Relaxed structures: amorphous SiO2/HfO2 with an oxide layer of 50% Be and 50% Nd

Each slab has the added oxide between SiO2 below and HfO2 above. Learned potentials melted, quenched and relaxed it. DFT then relaxed only its middle, for up to 12 steps.

A slab (Be4Hf24Nd4O106Si24), relaxed in r2SCAN:
162
Lattice="10.5 0 0 0 10.5 0 0 0 28" pbc="T T F"
O 6.974 1.133 5.041
O 4.211 0.313 5.221
O 9.504 0.503 5.231
O 8.792 3.213 5.231
O 1.548 0.157 5.265
Si 8.408 1.641 5.629
O 10.424 8.464 5.758
Si 5.689 0.572 5.891
Si 2.854 0.858 5.937
O 9.564 5.928 5.879
Si 0.152 10.073 5.924
O 3.076 2.492 6.012
Si 8.686 4.574 6.176
O 7.142 5.053 6.157
O 6.045 9.573 6.386
Si 9.586 7.378 6.656
O 4.683 4.481 6.774
O 8.088 7.968 6.755
O 5.433 1.809 6.928
Si 4.251 2.934 7.074
Si 5.97 5.375 7.221
O 8.391 1.663 7.264
O 5.741 6.997 7.3
Si 6.633 8.383 7.298
O 2.651 0.529 7.547
O 0.504 2.255 7.602
O 0.215 10.229 7.56
O 9.149 4.119 7.67
Si 9.465 2.589 8.066
Si 1.196 0.878 8.181
O 10.138 7.206 8.189
O 3.826 2.789 8.613
O 6.43 4.784 8.657
O 6.766 9.087 8.741
O 9.47 2.465 9.674
Si 10.45 7.199 9.739
O 1.024 0.825 9.793
Si 3.442 3.557 9.976
O 1.897 4.005 9.953
Si 5.956 5.302 10.116
Si 6.119 8.51 10.131
O 10.36 5.632 10.158
O 6.087 6.887 10.172
O 1.354 7.792 10.197
O 4.408 4.822 10.273
O 4.675 9.101 10.343
O 8.857 0.14 10.534
O 9.205 7.855 10.529
Si 10.085 1.192 10.562
Si 1.005 4.914 10.99
O 3.535 2.613 11.335
O 6.801 4.678 11.343
Be 2.181 7.376 11.366
O 7.047 8.854 11.477
Be 4.003 9.555 11.578
O 2.049 5.866 11.877
Si 8.479 8.115 11.906
O 10.348 1.506 12.152
O 0.354 4.039 12.185
O 2.902 8.58 12.211
O 4.613 0.29 12.334
Nd 7.754 0.595 12.406
Si 4.425 1.866 12.46
O 5.91 2.546 12.521
Si 6.958 3.818 12.686
O 8.331 3.04 12.824
O 8.211 6.743 12.767
Be 9.943 2.871 12.863
O 9.151 9.134 12.957
Nd 2.079 3.978 13.67
Si 2.456 8.634 13.785
O 3.672 2.202 13.882
O 0.923 8.217 13.984
O 6.594 4.71 14.062
O 10.48 3.066 14.436
O 6.552 8.253 14.441
O 2.599 10.102 14.448
O 8.739 0.456 14.478
O 3.437 7.548 14.503
Hf 7.687 6.553 14.594
O 4.093 4.999 14.821
O 5.987 0.862 14.922
Hf 10.036 9.426 14.853
Be 5.462 4.378 15.195
O 1.711 5.678 15.189
Hf 4.047 0.673 15.277
Si 3.247 6.241 15.409
O 9.11 7.754 15.412
O 9.276 5.21 15.52
Si 9.516 3.565 15.634
O 8.067 2.895 15.824
Si 6.049 8.56 15.935
Hf 7.615 0.977 15.994
O 4.606 9.27 16.164
Hf 0.222 6.597 16.319
O 6.37 7.027 16.541
O 5.612 3.803 16.582
O 9.783 0.26 16.709
O 0.714 8.521 16.691
O 3.248 1.651 16.783
O 7.067 9.505 16.85
O 3.438 6.554 16.978
O 10.206 3.232 17.109
O 1.082 5.28 17.808
O 6.807 1.427 17.896
O 9.687 6.762 18.015
Nd 3.189 8.613 18.113
Hf 10.213 1.419 18.332
Hf 6.507 3.456 18.264
O 7.899 5.026 18.274
Nd 3.241 4.605 18.393
Hf 6.691 6.676 18.522
Hf 10.125 8.805 18.5
O 1.382 0.129 18.562
O 4.633 0.011 18.746
Hf 3.132 1.278 18.718
Hf 9.878 4.66 18.678
O 5.379 5.262 18.826
Hf 6.757 10.098 18.823
O 8.826 0.065 18.987
O 1.485 2.703 19.127
O 4.665 2.732 19.121
O 8.757 2.823 19.146
O 5.266 8.045 19.074
O 8.095 8.176 19.147
O 1.303 7.971 19.22
O 3.174 4.109 20.769
O 6.685 4.107 20.772
O 10.182 4.109 20.772
O 3.178 9.356 20.764
O 6.686 9.356 20.766
O 10.18 9.357 20.765
O 3.176 1.58 20.964
O 6.682 1.579 20.962
O 10.178 1.58 20.967
O 3.18 6.829 20.965
O 6.678 6.827 20.961
O 10.177 6.828 20.965
Hf 4.929 2.693 21.248
Hf 1.428 7.943 21.247
Hf 4.93 7.943 21.249
Hf 8.429 7.945 21.247
Hf 1.427 2.696 21.256
Hf 8.43 2.697 21.254
Hf 3.177 0.104 22.351
Hf 6.681 0.108 22.351
Hf 10.178 0.105 22.352
Hf 3.177 5.357 22.356
Hf 6.678 5.359 22.355
Hf 10.178 5.358 22.358
O 1.43 4.061 22.732
O 4.925 4.062 22.72
O 8.433 4.063 22.731
O 1.431 9.308 22.721
O 4.93 9.312 22.72
O 8.432 9.311 22.722
O 1.427 1.251 22.782
O 4.929 1.252 22.774
O 8.428 1.254 22.781
O 1.427 6.505 22.779
O 4.93 6.505 22.782
O 8.425 6.506 22.779

A slab (Be4Hf24Nd4O106Si24), relaxed in r2SCAN:
162
Lattice="10.5 0 0 0 10.5 0 0 0 28" pbc="T T F"
O 3.003 5.303 5.008
O 2.218 7.992 5.041
O 0.328 6.162 5.241
O 0.389 10.054 5.278
Si 1.937 6.441 5.546
O 3.007 0.001 5.571
O 3.948 2.685 5.562
O 8.006 0.011 5.699
O 5.602 4.932 5.788
O 9.13 8.247 5.767
Si 1.809 9.397 5.803
Si 4.059 4.326 5.854
O 8.254 5.712 6.006
Si 9.542 6.713 6.119
Si 9.46 9.825 6.062
Si 3.913 1.186 6.28
O 5.473 0.71 6.436
Si 6.841 5.403 6.785
Si 6.946 0.243 6.942
O 2.064 6.485 7.171
O 3.537 4.511 7.335
O 1.465 8.93 7.366
O 6.519 6.773 7.609
O 10.076 6.903 7.646
O 9.767 10.467 7.552
O 3.166 1.264 7.726
O 7.048 4.171 7.841
O 6.835 9.361 7.812
O 7.665 1.368 7.894
Si 1.074 7.456 8.006
Si 9.141 1.09 8.568
Si 6.793 7.977 8.668
O 10.055 2.446 8.804
Si 3.42 4.249 8.892
O 2.028 3.446 9.171
Si 2.973 0.7 9.259
O 4.849 3.602 9.276
Si 6.417 4.011 9.371
O 3.759 9.8 9.445
O 8.095 7.779 9.547
O 5.414 7.875 9.503
O 1.126 7.351 9.609
O 1.407 0.473 9.66
Si 0.512 3.356 9.729
O 3.291 5.641 9.711
O 0.01 4.876 9.964
O 9.326 0.47 10.073
O 7.144 2.921 10.33
O 6.426 5.402 10.29
O 3.59 1.659 10.38
Si 4.539 8.815 10.443
Si 0.481 6.265 10.634
Si 0.259 0.852 10.758
Be 8.732 7.919 10.896
O 0.398 2.493 11.123
Si 3.23 6.272 11.182
O 3.474 7.85 11.212
O 9.838 6.927 11.524
O 5.592 9.405 11.522
O 1.703 5.972 11.751
Si 6.868 2.62 11.949
Si 6.029 5.547 11.857
O 8.236 8.874 11.941
Si 3.835 1.539 11.991
O 5.475 1.778 12.111
O 4.364 5.523 12.098
O 0.487 0.244 12.211
Si 6.752 8.734 12.434
O 3.239 0.109 12.495
O 8.183 2.021 12.627
O 6.499 4.172 12.581
O 6.46 6.98 12.558
Be 1.82 10.018 12.637
O 3.03 2.706 12.755
O 1.478 8.756 13.508
Nd 10.175 2.038 13.833
Nd 0.245 6.899 13.862
O 6.632 9.135 13.978
Nd 3.926 4.098 14.227
O 8.461 6.415 14.69
O 5.499 2.397 14.793
Be 1.708 9.56 14.761
O 1.093 0.456 14.945
O 2.238 6.285 14.9
O 8.31 3.166 15.035
Hf 6.539 7.286 14.978
O 5.445 5.567 15.061
O 4.657 8.051 15.159
O 0.203 4.393 15.256
Be 3.229 7.517 15.505
Si 6.847 2.701 15.569
Nd 4.972 10.212 15.878
Hf 8.937 4.959 16.043
O 2.52 9.055 15.997
O 7.017 1.391 16.603
O 3.419 4.108 16.553
O 7.109 9.128 16.554
O 6.609 3.864 16.731
O 10.35 6.488 16.691
O 3.181 1.202 16.821
Hf 1.642 5.46 16.798
O 10.126 9.295 16.794
O 10.131 1.395 16.875
O 6.784 6.569 16.91
Hf 1.381 0.16 17.019
O 3.378 6.679 16.974
Hf 5.083 5.369 17.173
Hf 8.54 10.458 17.253
O 8.976 4.059 17.855
O 1.422 3.826 18.033
O 4.895 9.114 18.009
Hf 3.254 2.651 18.197
Hf 10.216 7.851 18.311
Hf 6.794 8 18.346
Hf 6.582 2.593 18.435
Hf 10.254 2.704 18.403
Hf 3.246 8.097 18.422
O 1.558 9.19 18.485
O 4.959 3.908 18.599
O 1.48 6.597 18.71
O 1.513 1.409 18.799
O 5.062 1.412 18.783
O 8.415 1.481 18.832
O 5.077 6.667 18.849
O 8.537 6.769 18.836
O 8.462 9.264 18.778
O 3.259 2.569 20.478
O 6.756 2.57 20.475
O 10.257 2.572 20.475
O 3.259 7.817 20.462
O 6.762 7.821 20.461
O 10.266 7.818 20.459
O 3.26 0.042 20.666
O 6.759 0.044 20.669
O 10.262 0.044 20.663
O 3.262 5.288 20.661
O 6.761 5.291 20.654
O 10.261 5.29 20.659
Hf 1.512 6.405 20.942
Hf 5.011 6.407 20.94
Hf 8.511 6.408 20.94
Hf 1.511 1.158 20.957
Hf 5.01 1.159 20.962
Hf 8.511 1.159 20.959
Hf 3.26 9.066 22.049
Hf 10.262 9.067 22.047
Hf 3.261 3.823 22.06
Hf 6.76 3.826 22.055
Hf 10.259 3.824 22.057
Hf 6.761 9.068 22.051
O 1.506 2.525 22.432
O 5.012 2.528 22.435
O 8.508 2.53 22.431
O 1.51 7.769 22.417
O 5.014 7.774 22.413
O 8.513 7.775 22.413
O 1.511 4.967 22.475
O 5.012 4.972 22.476
O 8.508 4.973 22.474
O 1.511 10.211 22.479
O 5.007 10.215 22.484
O 8.514 10.216 22.48

A slab (Be4Hf24Nd4O106Si24), relaxed in r2SCAN:
162
Lattice="10.5 0 0 0 10.5 0 0 0 28" pbc="T T F"
O 2.867 2.865 5.126
O 5.545 3.432 5.093
O 0.218 3.483 5.088
O 0.972 0.906 5.224
O 7.656 1.917 5.161
O 0.403 8.743 5.281
O 8.999 10.304 5.281
O 10.279 6.094 5.398
O 8.203 4.44 5.497
Si 1.363 2.436 5.615
Si 7.058 3.302 5.709
Si 9.795 4.607 5.848
O 2.228 7.192 5.811
Si 0.024 10.211 5.803
Si 7.805 0.562 6.026
Si 4.264 2.882 5.972
Si 0.621 7.326 6.021
O 6.435 10.212 6.022
O 4.045 9.175 6.271
O 4.459 1.349 6.501
Si 3.308 7.849 6.82
Si 5.028 10.358 6.804
O 4.31 6.599 7.109
O 1.403 2.57 7.236
O 4.238 3.925 7.229
O 6.815 3.069 7.28
O 0.079 10.281 7.44
O 10.083 4.404 7.46
O 8.265 0.832 7.571
O 2.075 5.135 7.641
O 0.199 7.421 7.606
Si 3.682 5.298 7.863
Si 1.043 3.939 8.036
O 2.537 8.238 8.208
O 5.268 10.115 8.383
Si 9.358 0.05 8.492
O 8.623 9.128 8.81
Si 6.738 3.25 8.924
Si 1.139 7.755 8.882
O 7.071 4.809 9.247
O 4.103 5.523 9.399
O 5.313 2.665 9.517
O 1.092 3.637 9.561
O 9.904 0.563 9.923
O 1.151 6.489 9.891
Si 5.153 9.594 9.908
O 7.778 2.451 9.965
O 7.27 7.234 10.027
O 0.871 8.945 9.994
O 4.559 8.088 10.194
Si 7.878 8.683 10.185
O 6.645 9.685 10.527
Si 7.522 5.66 10.607
Si 4.566 6.474 10.621
O 4.196 0.092 10.744
O 9.201 6.075 10.705
Si 10.32 9.812 10.891
Si 1.557 3.556 11.081
Hf 4.515 2.049 11.197
Si 0.212 6.123 11.198
O 3.15 3.483 11.303
O 9.011 8.982 11.339
O 5.88 5.865 11.385
O 0.943 2.136 11.49
Si 7.679 2.841 11.559
O 7.845 4.427 11.735
O 0.741 4.714 11.833
O 3.444 6.453 11.785
O 6.185 2.468 12.174
O 0.7 10.209 12.206
Nd 2.668 8.511 12.33
O 0.58 7.144 12.411
O 8.737 2.049 12.511
Si 1.29 1.177 12.701
O 2.884 1.002 12.812
Nd 4.591 5.535 13.708
O 4.53 7.98 13.781
O 5.302 0.622 14.035
O 0.457 1.71 13.978
Si 9.393 2.232 14.008
Be 3.775 1.243 14.128
O 2.265 5.288 14.239
O 4.024 2.881 14.316
Be 8.27 4.983 14.418
O 9.241 3.756 14.493
O 6.735 4.812 14.484
Hf 0.739 6.46 14.459
O 1.681 8.195 14.454
O 9.019 6.404 14.719
Hf 5.272 9.387 14.885
O 8.583 1.252 15.023
Nd 6.215 2.595 14.97
O 3.108 10.422 15.112
Be 2.15 9.218 15.436
O 7.198 9.034 15.481
Nd 2.619 3.854 16.078
O 4.438 5.254 16.313
Hf 8.263 7.348 16.33
O 0.873 5.954 16.445
O 9.587 8.842 16.639
Hf 8.235 0.037 16.684
O 1.592 1.758 16.672
O 4.298 2.053 16.824
O 4.617 9.364 16.764
O 1.854 9.153 16.946
O 6.904 1.496 17.035
Hf 3.094 0.396 17.224
O 8.765 5.591 17.328
O 6.536 7.087 17.436
O 6.726 4.002 17.99
Be 8.201 4.321 17.984
Hf 5.252 5.538 18.054
O 9.679 0.492 18.239
O 1.451 3.924 18.227
Hf 0.119 5.479 18.202
Hf 0.376 9.238 18.247
O 7.387 9.552 18.174
Hf 5.555 2.241 18.349
Hf 0.621 2.094 18.368
Hf 5.619 8.811 18.366
O 9.443 3.673 18.732
O 4.562 0.328 18.816
O 1.721 0.394 18.81
O 4.333 3.834 18.846
O 10.145 7.395 18.812
O 4.365 7.23 18.856
O 0.339 2.067 20.462
O 5.588 2.066 20.46
O 0.34 5.568 20.463
O 5.59 5.569 20.462
O 0.339 9.067 20.461
O 5.59 9.067 20.463
O 3.061 2.065 20.656
O 8.311 2.065 20.656
O 3.061 5.563 20.657
O 8.312 5.564 20.657
O 3.062 9.062 20.657
O 8.311 9.064 20.657
Hf 4.174 0.314 20.945
Hf 9.425 0.314 20.944
Hf 4.175 3.814 20.945
Hf 9.426 3.813 20.945
Hf 4.176 7.314 20.947
Hf 9.425 7.315 20.946
Hf 1.589 2.063 22.046
Hf 6.838 2.063 22.046
Hf 1.589 5.562 22.048
Hf 6.84 5.562 22.047
Hf 1.59 9.061 22.047
Hf 6.839 9.062 22.046
O 0.293 0.316 22.419
O 5.543 0.318 22.418
O 0.293 3.816 22.42
O 5.544 3.816 22.417
O 0.293 7.318 22.422
O 5.543 7.317 22.421
O 2.735 0.312 22.468
O 7.985 0.312 22.468
O 2.735 3.813 22.471
O 7.985 3.812 22.47
O 2.734 7.31 22.47
O 7.984 7.312 22.469

A slab (Be4Hf24Nd4O106Si24), relaxed in r2SCAN:
162
Lattice="10.5 0 0 0 10.5 0 0 0 28" pbc="T T F"
O 1.528 5.65 5.145
O 10.086 7.745 5.245
O 2.357 2.89 5.347
O 7.409 8.107 5.333
O 4.692 8.739 5.286
O 2.846 0.21 5.394
O 0.362 1.265 5.42
O 3.949 4.829 5.77
Si 0.961 7.053 5.827
O 2.122 8.178 5.765
O 8.904 10.155 5.814
Si 1.901 1.433 5.908
Si 2.369 4.428 5.9
O 8.444 2.309 6.046
Si 8.849 8.543 5.966
Si 3.306 9.261 5.992
O 6.804 4.389 6.059
Si 5.981 8.136 6.096
Si 9.491 1.085 6.266
Si 5.364 5.053 6.54
O 5.612 6.641 6.58
Si 8.04 3.655 6.869
O 9.398 4.539 7.121
O 0.579 6.617 7.344
O 1.598 4.3 7.356
O 6.166 9.104 7.404
O 1.927 1.31 7.541
O 8.875 8.168 7.54
O 3.611 9.394 7.592
O 9.86 1.13 7.853
Si 0.256 5.11 7.859
O 5.057 4.369 7.971
O 7.438 3.297 8.346
Si 4.966 9.235 8.483
Si 0.757 1.27 8.658
Si 6.141 3.938 9.107
Si 8.895 8.363 9.091
O 8.385 9.891 9.281
O 10.381 5.157 9.429
O 1.026 10.444 9.552
O 5.246 10.451 9.58
O 5.06 8.122 9.7
O 0.754 2.442 9.79
O 7.827 7.408 9.787
O 10.336 8.17 9.81
O 6.68 5.21 9.919
O 5.316 3.096 10.193
Si 0.473 9.413 10.658
O 8.708 3.457 10.776
O 2.781 3.625 10.824
Si 9.735 4.695 10.831
Si 7.336 6.317 10.845
Si 5.46 9.331 10.79
Si 8.232 10.322 10.811
O 7.612 1.268 10.96
Si 1.398 2.902 11.25
Si 4.272 3.46 11.393
O 7.036 9.373 11.412
O 9.683 10.035 11.501
O 8.764 5.817 11.558
O 1.697 8.993 11.615
O 0.403 4.133 11.805
Si 8.118 2.478 11.892
O 6.225 6.842 11.912
O 3.386 6.9 11.891
O 4.701 9.405 12.165
O 4.726 4.748 12.262
O 1.515 1.809 12.413
O 4.301 2.168 12.357
Si 4.751 6.341 12.581
Si 2.101 7.669 12.569
O 0.808 6.778 12.746
O 6.872 2.999 12.794
Be 5.652 2.056 12.949
O 9.061 1.877 13.047
Nd 3.304 0.187 13.484
Nd 6.665 8.965 13.831
O 2.616 8.361 13.932
O 5.878 1.032 14.018
O 4.882 6.911 14.084
Nd 9.91 5.754 14.151
O 8.072 7.119 14.351
Nd 0.339 2.078 14.52
Hf 7.555 1.895 14.692
Be 3.859 7.973 14.847
O 8.777 3.71 14.894
O 1.301 4.13 14.926
O 8.294 0.034 14.955
O 1.612 0.236 15.023
O 4.748 9.373 14.956
Be 7.25 6.859 15.589
O 3.409 7.909 16.43
O 6.812 8.188 16.371
O 7.047 2.718 16.46
O 7.093 5.689 16.568
O 10.207 5.718 16.598
O 10.243 8.468 16.573
O 10.217 0.495 16.749
Hf 1.403 9.718 16.791
O 3.344 0.142 16.912
O 6.656 0.165 16.934
O 10.253 3.134 16.884
Hf 1.397 4.42 16.875
Hf 8.547 9.659 16.908
Hf 8.476 4.179 16.976
Hf 5.005 9.433 16.983
O 3.369 5.05 17.055
Be 4.545 4.363 17.822
O 1.826 2.792 18.033
O 4.851 2.85 18.043
Hf 6.691 1.689 18.245
Hf 3.277 6.842 18.157
Hf 10.291 7.054 18.19
O 1.604 8.098 18.246
Hf 3.313 1.512 18.346
Hf 10.246 1.731 18.322
Hf 6.836 6.868 18.252
O 5.06 7.995 18.419
O 8.472 8.109 18.364
O 8.414 2.839 18.556
O 1.449 0.32 18.681
O 8.562 0.322 18.666
O 5.146 5.466 18.727
O 1.41 5.621 18.664
O 8.539 5.551 18.703
O 5.042 0.328 18.793
O 3.275 1.47 20.381
O 6.777 1.472 20.38
O 10.274 1.471 20.379
O 3.276 6.72 20.376
O 6.775 6.722 20.378
O 10.277 6.719 20.378
O 3.278 4.193 20.575
O 6.778 4.195 20.574
O 10.28 4.194 20.575
O 3.278 9.443 20.576
O 6.778 9.445 20.575
O 10.282 9.445 20.576
Hf 1.53 0.058 20.866
Hf 5.028 0.059 20.865
Hf 8.53 0.058 20.863
Hf 1.528 5.308 20.863
Hf 5.028 5.309 20.862
Hf 8.529 5.308 20.861
Hf 3.278 2.723 21.965
Hf 6.779 2.723 21.963
Hf 10.278 2.722 21.964
Hf 3.278 7.971 21.963
Hf 6.777 7.972 21.962
Hf 10.279 7.972 21.963
O 1.526 1.43 22.335
O 5.028 1.43 22.335
O 8.528 1.426 22.336
O 1.53 6.679 22.332
O 5.026 6.679 22.333
O 8.527 6.676 22.333
O 1.528 3.871 22.392
O 5.029 3.87 22.39
O 8.528 3.868 22.386
O 1.529 9.12 22.395
O 5.028 9.12 22.391
O 8.529 9.117 22.386

A slab (Be4Hf24Nd4O106Si24), relaxed in r2SCAN:
162
Lattice="10.5 0 0 0 10.5 0 0 0 29" pbc="T T F"
O 2.196 9.582 5.466
O 3.457 1.497 5.606
O 4.907 9.695 5.625
O 3.56 4.339 5.849
O 2.229 6.995 5.752
O 10.252 8.343 5.982
Si 3.481 10.419 6.037
Si 1.383 8.343 6.185
O 7.583 8.795 6.237
Si 3.714 2.834 6.536
Si 2.72 5.62 6.515
O 10.402 2.577 6.746
Si 6.082 9.27 6.702
O 9.355 0.16 6.822
O 1.267 4.969 6.836
Si 9.071 9.065 6.893
O 5.261 2.635 7.056
O 6.335 0.138 7.517
Si 0.986 3.529 7.51
Si 9.438 1.567 7.602
O 2.467 2.821 7.632
O 5.471 8.047 7.565
O 3.37 10.364 7.677
O 7.912 2.169 7.755
O 3.667 6.087 7.762
O 1.453 8.596 7.791
Si 6.341 1.71 7.872
O 9.073 8.654 8.481
Si 4.519 7.212 8.574
Si 2.511 9.425 8.695
O 0.241 3.894 8.883
O 10.253 1.353 8.996
O 9.43 6.233 9.222
O 3.45 8.221 9.285
O 5.917 1.716 9.414
O 5.471 6.419 9.616
Si 9.065 7.708 9.758
O 1.77 10.339 9.817
Si 10.132 4.943 9.942
Si 0.545 0.829 10.285
O 7.565 7.851 10.341
O 9.065 4.141 10.868
O 0.795 5.516 10.911
Si 6.395 6.889 10.863
O 10.157 8.08 10.892
Si 5.924 1.816 11.001
O 1.026 2.168 11.102
O 10.072 0.087 11.343
O 6.609 3.24 11.326
O 4.325 1.901 11.409
O 7.119 5.714 11.706
Si 7.747 4.231 11.805
O 3.175 6.056 11.8
O 6.635 0.678 11.868
O 5.394 7.623 11.887
Si 10.08 9.15 12.118
Si 1.687 5.603 12.235
Si 1.125 2.525 12.67
Si 4.186 6.946 12.742
Si 3.908 1.723 12.949
O 1.58 4.086 12.92
O 8.71 8.834 12.904
Be 6.12 10.494 13.108
O 2.295 1.511 13.245
O 0.807 9.163 13.167
O 8.13 4.016 13.376
O 3.371 8.194 13.377
O 4.654 0.428 13.545
O 1.245 6.525 13.512
O 10.367 2.292 13.66
O 4.316 3.094 13.718
Be 1.816 8.093 13.816
O 4.757 6.011 13.906
Be 9.202 3.211 14.187
O 6.633 9.516 14.237
Si 8.205 9.045 14.45
O 9.076 10.221 15.122
Nd 0.703 0.136 15.2
Nd 7.189 5.522 15.25
Nd 4.348 9.379 15.212
Si 4.221 3.243 15.333
O 8.453 7.67 15.341
Nd 1.046 4.958 15.407
O 2.021 8.69 15.408
Be 4.349 6.085 15.479
O 9.303 3.746 15.631
O 2.607 3.194 15.719
O 5.089 2.011 15.931
O 5.024 4.577 15.865
O 5.394 7.281 15.918
O 2.898 6.234 16.207
O 3.023 0.598 17.073
O 0.288 6.544 17.121
O 0.321 1.379 17.209
Hf 2.019 7.805 17.307
O 0.287 9.135 17.339
O 7.544 1.445 17.409
O 7.382 3.972 17.37
O 7.473 6.525 17.431
O 0.576 3.885 17.526
O 3.952 8.695 17.52
O 7.378 9.115 17.483
Hf 9.18 2.675 17.572
Hf 9.123 7.835 17.571
Hf 5.839 2.583 17.681
Hf 2.119 2.416 17.764
Hf 5.83 7.801 17.805
O 3.908 3.362 17.922
O 5.481 0.976 18.84
O 2.268 6.301 18.846
Hf 7.419 0.019 18.929
Hf 3.711 10.303 18.867
Hf 0.352 10.456 18.942
Hf 7.441 5.186 18.995
Hf 0.459 5.283 18.973
O 5.466 6.224 18.964
Hf 3.833 4.991 19.057
O 9.224 6.405 19.138
O 9.207 1.14 19.161
O 2.067 1.108 19.324
O 9.128 3.844 19.324
O 2.05 9.01 19.291
O 5.654 9.064 19.449
O 9.137 9.071 19.35
O 2.064 3.835 19.501
O 5.802 3.794 19.464
O 0.382 4.961 21.083
O 3.881 4.96 21.084
O 7.383 4.962 21.083
O 0.382 10.209 21.065
O 3.878 10.208 21.065
O 7.381 10.209 21.067
O 0.383 2.438 21.274
O 3.886 2.435 21.273
O 7.385 2.438 21.275
O 0.382 7.683 21.266
O 3.883 7.683 21.268
O 7.383 7.683 21.267
Hf 2.133 8.8 21.55
Hf 5.633 8.8 21.549
Hf 9.133 8.799 21.55
Hf 2.135 3.552 21.569
Hf 5.634 3.552 21.57
Hf 9.134 3.553 21.569
Hf 0.384 0.963 22.653
Hf 3.884 0.961 22.652
Hf 7.385 0.963 22.654
Hf 0.383 6.219 22.663
Hf 3.882 6.22 22.663
Hf 7.382 6.22 22.664
O 2.131 4.928 23.038
O 5.633 4.928 23.038
O 9.132 4.928 23.039
O 2.134 10.175 23.018
O 5.632 10.174 23.016
O 9.136 10.172 23.017
O 2.134 2.113 23.089
O 5.636 2.112 23.092
O 9.134 2.112 23.091
O 2.132 7.369 23.083
O 5.633 7.37 23.085
O 9.132 7.369 23.085

A slab (Be4Hf24Nd4O106Si24), relaxed in r2SCAN:
162
Lattice="10.5 0 0 0 10.5 0 0 0 29" pbc="T T F"
O 2.8 1.732 5.393
O 3.78 4.45 5.486
O 2.109 9.531 5.626
O 5.702 6.305 5.741
O 2.849 6.98 5.818
Si 4.111 5.93 6.137
Si 3.501 2.99 6.176
O 8.087 7.658 6.212
Si 2.239 0.499 6.324
O 0.204 7.961 6.524
Si 1.842 8.138 6.467
O 8.111 5.045 6.614
Si 7.133 6.383 6.614
O 4.866 2.257 6.666
O 9.102 10.183 6.729
O 0.777 1.049 6.751
O 8.94 2.442 7.039
Si 9.228 8.556 6.981
Si 9.775 1.052 7.338
O 2.535 3.349 7.44
O 3.264 0.193 7.605
Si 8.142 3.76 7.639
O 4.159 5.885 7.761
O 6.579 3.515 7.917
O 2.259 8.384 8.036
Si 5.511 2.351 8.14
O 6.653 6.576 8.156
O 4.837 8.443 8.17
Si 3.508 9.333 8.499
Si 5.133 6.892 8.604
O 8.918 8.432 8.572
O 6.283 1.079 8.786
O 9.939 0.973 8.958
Si 2.794 3.078 9.009
O 4.367 2.756 9.209
O 8.663 4.085 9.15
O 1.85 1.888 9.47
O 2.726 4.453 9.931
Si 8.381 8.809 10.007
Si 0.407 1.539 10.137
O 4.941 6.311 10.083
O 3.189 9.201 10.114
Si 6.631 0.964 10.4
O 7.35 9.92 10.355
Si 9.446 4.259 10.546
O 10.323 5.651 10.533
O 10.493 3 10.765
Si 3.754 5.419 10.831
O 7.643 1.998 11.006
O 0.731 8.055 11.027
O 8.725 7.769 11.117
O 0.511 0.356 11.175
O 5.225 1.046 11.188
Si 2.348 8.221 11.174
O 2.806 6.676 11.27
Si 10.134 6.941 11.486
O 8.432 4.393 11.734
Be 7.58 3.181 12.037
O 4.337 4.544 12.03
O 2.742 1.276 12.271
Be 1.348 0.603 12.408
Si 4.333 1.139 12.554
O 2.563 8.955 12.609
O 10.019 6.574 13.043
Be 5.352 3.811 13.187
O 4.798 10.209 13.219
O 6.841 3.269 13.347
Nd 1.812 3.445 13.351
O 0.539 1.232 13.6
O 4.539 2.415 13.552
O 4.483 7.483 13.623
Si 3.84 8.987 13.653
O 10.281 4.111 14.097
O 2.518 5.726 14.319
Si 9.691 5.606 14.357
O 4.933 4.746 14.54
Si 4.074 6.149 14.531
O 8.753 0.34 14.803
Si 10.37 0.447 14.846
O 8.203 5.362 14.993
O 3.254 9.446 15.077
O 0.699 9.578 15.086
O 2.518 2.332 15.196
Nd 8.148 3.013 15.282
O 10.338 6.369 15.64
Hf 4.271 3.102 15.715
O 4.186 6.786 16.026
Nd 1.736 7.558 15.986
O 8.017 7.871 15.99
Hf 2.25 0.415 16.138
O 6.029 2.352 16.174
O 0.285 1.225 16.262
Hf 8.212 9.708 16.45
Hf 8.529 6.24 17.005
O 3.805 1.378 17.171
O 8.008 1.189 17.302
O 9.05 4.236 17.286
O 3.716 4.252 17.273
O 6.398 9.678 17.431
O 2.288 9.48 17.483
O 6.527 5.477 17.665
O 9.788 9.61 17.688
Hf 5.741 1.099 17.795
Hf 4.517 6.082 17.902
O 2.544 6.839 18.089
O 10.229 6.602 18.257
Hf 9.572 1.153 18.613
O 0.616 2.517 18.773
O 7.987 7.761 18.844
Be 1.248 6.433 18.927
O 5.5 2.547 19.055
Hf 9.975 4.192 19.112
O 4.737 7.792 19.068
Nd 2.968 3.12 19.178
Hf 6.742 4.103 19.254
Hf 2.713 8.802 19.293
Hf 6.371 8.864 19.314
O 8.487 2.692 19.382
Hf 9.835 8.486 19.369
O 1.334 5.009 19.644
O 4.985 10.431 19.582
O 4.847 5.034 19.69
O 8.328 5.249 19.798
O 1.255 10.304 19.75
O 8.446 10.279 19.755
O 1.18 7.707 19.891
O 3.066 3.926 21.362
O 6.566 3.925 21.364
O 10.065 3.927 21.365
O 3.066 9.175 21.363
O 6.565 9.176 21.363
O 10.065 9.177 21.362
O 3.066 1.202 21.558
O 6.566 1.203 21.56
O 10.066 1.203 21.559
O 3.066 6.453 21.56
O 6.567 6.452 21.56
O 10.067 6.455 21.556
Hf 1.315 0.09 21.845
Hf 4.816 0.09 21.847
Hf 8.315 0.091 21.847
Hf 1.315 5.341 21.848
Hf 4.816 5.34 21.848
Hf 8.316 5.34 21.847
Hf 3.066 2.676 22.946
Hf 6.566 2.677 22.948
Hf 10.066 2.676 22.948
Hf 3.066 7.926 22.947
Hf 6.567 7.925 22.947
Hf 10.066 7.925 22.945
O 1.319 3.971 23.32
O 4.812 3.971 23.32
O 8.313 3.972 23.322
O 1.314 9.221 23.318
O 4.815 9.22 23.32
O 8.315 9.22 23.32
O 1.315 1.53 23.37
O 4.816 1.53 23.371
O 8.316 1.532 23.372
O 1.315 6.78 23.372
O 4.817 6.78 23.372
O 8.319 6.78 23.372
